Relaxed crystal structures

SiB4As3 (P-43m), relaxed in r2SCAN+rVV10:
{"group": "P-43m", "cell": {"a": 4.75}, "sites": [["Si", "1a", 0, 0, 0], ["As", "3c", 0, 0.5, 0.5], ["B", "4e", 0.2469, 0.2469, 0.2469]]}

TaOsAs (Pnma), relaxed in r2SCAN+rVV10:
{"group": "Pnma", "cell": {"a": 6.379, "b": 3.938, "c": 7.307}, "sites": [["Ta", "4c", 0.0218, 0.25, 0.6778], ["Os", "4c", 0.1437, 0.25, 0.064], ["As", "4c", 0.7606, 0.25, 0.1209]]}

HfIrAs (Pnma), relaxed in r2SCAN+rVV10:
{"group": "Pnma", "cell": {"a": 6.538, "b": 3.936, "c": 7.537}, "sites": [["Hf", "4c", 0.028, 0.25, 0.6827], ["Ir", "4c", 0.1429, 0.25, 0.0662], ["As", "4c", 0.7536, 0.25, 0.1207]]}

TaWAs2 (P-6m2), relaxed in r2SCAN+rVV10:
{"group": "P-6m2", "cell": {"a": 3.358, "c": 6.79}, "sites": [["Ta", "1a", 0, 0, 0], ["W", "1b", 0, 0, 0.5], ["As", "2h", "1/3", "2/3", 0.2555]]}

HfTaAs2 (P-6m2), relaxed in r2SCAN+rVV10:
{"group": "P-6m2", "cell": {"a": 3.496, "c": 6.961}, "sites": [["Ta", "1a", 0, 0, 0], ["Hf", "1b", 0, 0, 0.5], ["As", "2h", "1/3", "2/3", 0.239]]}

Ta4SiAs3 (Pmm2), relaxed in r2SCAN+rVV10:
{"group": "Pmm2", "cell": {"a": 3.41, "b": 3.455, "c": 11.596}, "sites": [["Ta", "1a", 0, 0, 0], ["Ta", "1b", 0, 0.5, 0.2512], ["Ta", "1d", 0.5, 0.5, 0.4946], ["Ta", "1c", 0.5, 0, 0.7501], ["Si", "1a", 0, 0, 0.4162], ["As", "1b", 0, 0.5, 0.663], ["As", "1d", 0.5, 0.5, 0.9169], ["As", "1c", 0.5, 0, 0.1696]]}

Ta4WAs5 (I41), relaxed in r2SCAN+rVV10:
{"group": "I4_1", "cell": {"a": 7.653, "c": 11.565}, "sites": [["W", "4a", 0, 0, 0], ["Ta", "8b", 0.1992, 0.4001, 0], ["Ta", "8b", 0.4014, 0.8011, 0.0004], ["As", "4a", 0, 0, 0.4194], ["As", "8b", 0.2006, 0.4012, 0.418], ["As", "8b", 0.4001, 0.797, 0.4183]]}

TaSiAs (P4/nmm), relaxed in r2SCAN+rVV10:
{"group": "P4/nmm", "origin": 2, "cell": {"a": 3.493, "c": 7.849}, "sites": [["Si", "2a", 0.75, 0.25, 0], ["Ta", "2c", 0.25, 0.25, 0.255], ["As", "2c", 0.25, 0.25, 0.6119]]}

TaNbAs2 (Imm2), relaxed in r2SCAN+rVV10:
{"group": "Imm2", "cell": {"a": 3.449, "b": 3.436, "c": 11.691}, "sites": [["Ta", "2a", 0, 0, 0], ["Nb", "2b", 0, 0.5, 0.2497], ["As", "2a", 0, 0, 0.4179], ["As", "2b", 0, 0.5, 0.6672]]}

HfTa4As5 (I41), relaxed in r2SCAN+rVV10:
{"group": "I4_1", "cell": {"a": 7.735, "c": 11.768}, "sites": [["Hf", "4a", 0, 0, 0], ["Ta", "8b", 0.2017, 0.4001, 0.0013], ["Ta", "8b", 0.3986, 0.7984, 0.0008], ["As", "4a", 0, 0, 0.417], ["As", "8b", 0.1978, 0.397, 0.4184], ["As", "8b", 0.399, 0.8044, 0.4177]]}

HfTa4As5 (R3m), relaxed in r2SCAN+rVV10:
{"group": "R3m", "cell": {"a": 3.442, "c": 51.651}, "sites": [["Hf", "3a", 0, 0, 0], ["Ta", "3a", 0, 0, 0.0675], ["Ta", "3a", 0, 0, 0.1336], ["Ta", "3a", 0, 0, 0.1998], ["Ta", "3a", 0, 0, 0.2655], ["As", "3a", 0, 0, 0.3681], ["As", "3a", 0, 0, 0.4339], ["As", "3a", 0, 0, 0.4999], ["As", "3a", 0, 0, 0.5658], ["As", "3a", 0, 0, 0.6312]]}

HfTa4As5 (I41md), relaxed in r2SCAN+rVV10:
{"group": "I4_1md", "cell": {"a": 3.455, "c": 59.068}, "sites": [["Hf", "4a", 0, 0, 0], ["Ta", "4a", 0, 0, 0.199], ["Ta", "4a", 0, 0, 0.3999], ["Ta", "4a", 0, 0, 0.6008], ["Ta", "4a", 0, 0, 0.8014], ["As", "4a", 0, 0, 0.0844], ["As", "4a", 0, 0, 0.2844], ["As", "4a", 0, 0, 0.4818], ["As", "4a", 0, 0, 0.683], ["As", "4a", 0, 0, 0.8838]]}
